Relaxed structures: Fd-3m PrPt2(110) on Im-3m W(110)

1 cell of PrPt2(110) on 6 of W(110), with [1-10] along [1-1-1]; the film is strained by −0.4% and −0.4% in the plane and +0.6% along its normal. The learned potential PET-MAD placed the film on the substrate, for up to three pairs of terminations. DFT then relaxed up to 6 Å on each side of the interface, with the rest of the substrate held and the rest of the film rigid, and the same atoms of each slab alone.

The interface (10 Pr, 20 Pt and 36 W atoms), relaxed in r2SCAN+rVV10:
66
Lattice="-5.4713 0 0 0 -7.7376 0 0 0 40.32" pbc="T T F"
W -4.559 -6.445 7.419
W -1.823 -6.445 7.419
W -5.47 -3.866 7.419
W -2.735 -3.866 7.419
W -3.647 -1.287 7.419
W -0.911 -1.287 7.419
W -5.47 -7.736 9.57
W -2.734 -7.736 9.57
W -3.646 -5.157 9.57
W -0.911 -5.157 9.57
W -4.558 -2.578 9.57
W -1.823 -2.578 9.57
W -4.559 -6.448 11.798
W -1.824 -6.448 11.798
W -2.736 -3.869 11.798
W 0 -3.869 11.798
W -3.647 -1.29 11.798
W -0.912 -1.29 11.798
W -3.651 -5.164 14.032
W -0.914 -5.162 14.027
W -4.558 -2.576 14.027
W -1.821 -2.575 14.032
W -2.736 0 14.035
W 0 0 14.037
W -2.736 -3.869 16.226
W -4.562 -6.456 16.262
W -1.811 -6.458 16.296
W -0.001 -3.869 16.284
W -3.661 -1.28 16.296
W -0.91 -1.283 16.262
W -3.599 -5.117 18.39
W -1.873 -2.622 18.39
W -0.885 -5.136 18.513
W -4.588 -2.602 18.514
W -2.736 -0.001 18.515
W -0.001 -0.001 18.552
Pt -4.368 -6.166 20.506
Pt -1.107 -1.571 20.508
Pt -2.738 -3.867 20.663
Pr -1.516 -6.58 21.547
Pt -0.002 -3.87 21.523
Pr -3.963 -1.156 21.549
Pt -4.125 -5.736 23.091
Pt -1.361 -2.014 23.09
Pr -1.357 -4.83 24.362
Pr -4.128 -2.92 24.357
Pt -2.741 -0.006 24.381
Pt -0.006 -0.007 24.407
Pt -4.11 -5.809 25.771
Pt -1.374 -1.94 25.77
Pr -1.373 -6.775 27.152
Pt -2.737 -3.878 27.151
Pt -0.008 -3.874 27.153
Pr -4.109 -0.978 27.152
Pt -4.107 -5.835 28.543
Pt -1.372 -1.918 28.548
Pr -1.365 -4.92 29.846
Pr -4.103 -2.837 29.847
Pt -2.735 -7.737 29.983
Pt -5.468 -0.012 29.982
Pt -4.108 -6.106 31.66
Pt -1.375 -1.641 31.659
Pt -5.47 -3.869 32.311
Pt -2.732 -3.882 32.31
Pr -4.11 -1.183 32.845
Pr -1.37 -6.552 32.857

The strained slab of Fd-3m PrPt2(110) alone (10 Pr and 20 Pt atoms), relaxed in r2SCAN+rVV10:
30
Lattice="-5.4713 0 0 0 -7.7376 0 0 0 25.92" pbc="T T F"
Pr -1.371 -6.273 6.62
Pt -4.107 -5.756 6.952
Pt -1.372 -1.425 7.105
Pr -4.107 -0.772 8.093
Pt -2.736 -3.773 8.239
Pt -0.011 -3.775 8.238
Pt -4.109 -5.765 9.594
Pt -1.372 -1.931 9.661
Pr -1.373 -5.021 10.68
Pr -4.108 -2.912 10.929
Pt -5.466 -0.027 10.989
Pt -2.75 -0.027 10.989
Pt -4.109 -5.819 12.311
Pt -1.373 -1.95 12.31
Pr -1.372 -6.785 13.692
Pt -2.736 -3.888 13.691
Pt -0.007 -3.884 13.693
Pr -4.108 -0.988 13.692
Pt -4.106 -5.845 15.083
Pt -1.371 -1.927 15.088
Pr -1.364 -4.93 16.386
Pr -4.102 -2.847 16.387
Pt -5.467 -0.022 16.522
Pt -2.734 -0.009 16.523
Pt -4.107 -6.115 18.199
Pt -1.374 -1.651 18.198
Pt -2.731 -3.892 18.85
Pt -5.469 -3.879 18.851
Pr -1.369 -6.562 19.396
Pr -4.109 -1.193 19.384

The interface (10 Pr, 20 Pt and 36 W atoms), relaxed in r2SCAN+rVV10:
66
Lattice="-5.4713 0 0 0 -7.7376 0 0 0 40.32" pbc="T T F"
W -4.559 -6.445 7.122
W -1.823 -6.445 7.122
W -5.47 -3.866 7.122
W -2.735 -3.866 7.122
W -3.647 -1.287 7.122
W -0.911 -1.287 7.122
W -5.47 -7.736 9.273
W -2.734 -7.736 9.273
W -3.646 -5.157 9.273
W -0.911 -5.157 9.273
W -4.558 -2.578 9.273
W -1.823 -2.578 9.273
W -4.559 -6.448 11.501
W -1.824 -6.448 11.501
W -2.736 -3.869 11.501
W 0 -3.869 11.501
W -3.647 -1.29 11.501
W -0.912 -1.29 11.501
W -3.646 -5.159 13.734
W -0.908 -5.163 13.738
W -4.561 -2.578 13.737
W -1.821 -2.583 13.732
W -2.742 -0.003 13.741
W -0.007 0 13.728
W -4.557 -6.457 16.01
W -1.849 -6.472 15.968
W -5.462 -3.871 15.951
W -2.73 -3.864 15.965
W -3.643 -1.275 15.955
W -0.924 -1.282 15.992
W -1.005 -5.207 18.09
W -4.497 -2.534 18.131
W -0.009 -7.735 18.172
W -3.659 -5.178 18.199
W -1.821 -2.546 18.153
W -2.777 -0.023 18.422
Pt -0.025 -3.988 20.056
Pt -1.521 -6.355 20.498
Pt -4.218 -6.413 20.592
Pr -2.821 -3.481 21.031
Pr -0.185 -1.222 21.011
Pt -2.913 -0.506 22.302
Pt -0.18 -4.664 22.528
Pr -2.917 -5.489 23.661
Pt -4.259 -2.56 23.711
Pt -1.514 -2.537 23.718
Pr -0.175 -7.383 23.806
Pt -2.899 -0.63 25.104
Pt -0.166 -4.45 25.17
Pt -4.268 -6.425 26.489
Pt -1.526 -6.429 26.487
Pr -2.897 -3.529 26.488
Pr -0.162 -1.588 26.488
Pt -0.162 -4.45 27.82
Pt -2.898 -0.618 27.914
Pr -2.9 -5.445 29.208
Pr -0.163 -7.54 29.283
Pt -4.26 -2.558 29.303
Pt -1.536 -2.558 29.301
Pt -0.163 -4.527 30.523
Pt -2.896 -0.965 31.046
Pt -4.249 -6.484 31.777
Pt -1.547 -6.484 31.777
Pr -2.897 -3.726 32.302
Pr -0.163 -1.286 32.486
Pt -0.157 -4.131 33.123

The strained slab of Fd-3m PrPt2(110) alone (10 Pr and 20 Pt atoms), relaxed in r2SCAN+rVV10:
30
Lattice="-5.4713 0 0 0 -7.7376 0 0 0 26.88" pbc="T T F"
Pt -0.183 -4.268 6.839
Pr -2.919 -3.781 7.793
Pr -0.183 -1.52 7.835
Pt -4.275 -6.512 8.194
Pt -1.559 -6.512 8.195
Pt -2.917 -0.92 9.029
Pt -0.181 -4.559 9.437
Pr -0.179 -7.483 10.749
Pt -4.277 -2.594 10.679
Pt -1.551 -2.591 10.678
Pr -2.915 -5.477 10.753
Pt -2.916 -0.635 12.037
Pt -0.18 -4.487 12.108
Pt -1.542 -6.453 13.454
Pt -4.284 -6.448 13.456
Pr -2.913 -3.552 13.455
Pr -0.178 -1.611 13.455
Pt -0.178 -4.473 14.786
Pt -2.914 -0.642 14.88
Pr -0.179 -7.564 16.249
Pr -2.916 -5.469 16.174
Pt -4.276 -2.581 16.269
Pt -1.552 -2.581 16.267
Pt -0.179 -4.55 17.489
Pt -2.912 -0.989 18.012
Pt -4.265 -6.507 18.744
Pt -1.564 -6.508 18.743
Pr -2.913 -3.749 19.268
Pr -0.179 -1.31 19.453
Pt -0.174 -4.155 20.09

The interface (10 Pr, 20 Pt and 36 W atoms), relaxed in r2SCAN+rVV10:
66
Lattice="-5.4713 0 0 0 -7.7376 0 0 0 40.32" pbc="T T F"
W -4.559 -6.445 7.268
W -1.823 -6.445 7.268
W -5.47 -3.866 7.268
W -2.735 -3.866 7.268
W -3.647 -1.287 7.268
W -0.911 -1.287 7.268
W -5.47 -7.736 9.419
W -2.734 -7.736 9.419
W -3.646 -5.157 9.419
W -0.911 -5.157 9.419
W -4.558 -2.578 9.419
W -1.823 -2.578 9.419
W -4.559 -6.448 11.647
W -1.824 -6.448 11.647
W -2.736 -3.869 11.647
W 0 -3.869 11.647
W -3.647 -1.29 11.647
W -0.912 -1.29 11.647
W -3.648 -5.159 13.882
W -0.912 -5.159 13.872
W -4.567 -2.576 13.875
W -1.831 -2.574 13.89
W -5.464 -0.006 13.89
W -2.728 -0.004 13.875
W -4.55 -6.457 16.091
W -1.798 -6.461 16.107
W -2.746 -3.861 16.091
W -0.026 -3.857 16.107
W -3.648 -1.29 16.165
W -0.912 -1.29 16.162
W -3.647 -5.159 18.209
W -0.912 -5.159 18.265
W -4.607 -2.571 18.299
W -2.689 -0.01 18.299
W -5.388 -7.662 18.443
W -1.907 -2.656 18.442
Pt -3.647 -1.292 20.512
Pt -0.911 -1.292 20.497
Pr -2.267 -6.258 20.947
Pr -5.027 -4.065 20.946
Pt -5.003 -7.211 22.173
Pt -2.29 -3.111 22.173
Pt -3.647 -5.161 23.543
Pt -0.911 -5.161 23.527
Pr -5.02 -2.235 23.54
Pr -2.272 -0.352 23.54
Pt -5.014 -7.062 24.931
Pt -2.279 -3.26 24.931
Pr -2.278 -6.133 26.265
Pr -5.013 -4.191 26.265
Pt -3.649 -1.291 26.266
Pt -0.906 -1.295 26.264
Pt -5.015 -7.095 27.647
Pt -2.279 -3.226 27.646
Pt -3.643 -5.161 29.011
Pt -0.911 -5.16 29.009
Pr -5.017 -2.356 29.109
Pr -2.284 -0.231 29.106
Pt -5.016 -7.064 30.349
Pt -2.276 -3.261 30.362
Pt -3.649 -1.287 31.681
Pt -0.912 -1.285 31.682
Pr -2.28 -6.356 32.491
Pr -5.019 -3.94 32.512
Pt -5.013 -6.884 32.964
Pt -2.282 -3.406 32.978

The strained slab of Fd-3m PrPt2(110) alone (10 Pr and 20 Pt atoms), relaxed in r2SCAN+rVV10:
30
Lattice="-5.4713 0 0 0 -7.7376 0 0 0 25.6" pbc="T T F"
Pr -2.286 -6.322 6.795
Pr -5.022 -4.01 6.792
Pt -3.654 -1.297 7.178
Pt -0.919 -1.298 7.178
Pt -5.022 -6.88 7.955
Pt -2.286 -3.453 7.955
Pt -3.652 -5.168 9.529
Pt -0.916 -5.164 9.53
Pr -5.021 -2.301 9.651
Pr -2.285 -0.296 9.652
Pt -5.022 -7.082 10.924
Pt -2.287 -3.25 10.925
Pr -2.285 -6.138 12.294
Pr -5.021 -4.197 12.294
Pt -3.656 -1.296 12.295
Pt -0.913 -1.3 12.293
Pt -5.022 -7.1 13.676
Pt -2.286 -3.231 13.675
Pt -3.65 -5.166 15.04
Pt -0.918 -5.165 15.038
Pr -5.024 -2.361 15.138
Pr -2.291 -0.236 15.135
Pt -5.023 -7.07 16.378
Pt -2.283 -3.267 16.391
Pt -3.657 -1.292 17.71
Pt -0.919 -1.29 17.711
Pr -2.287 -6.361 18.519
Pr -5.026 -3.945 18.541
Pt -5.02 -6.889 18.993
Pt -2.289 -3.411 19.007
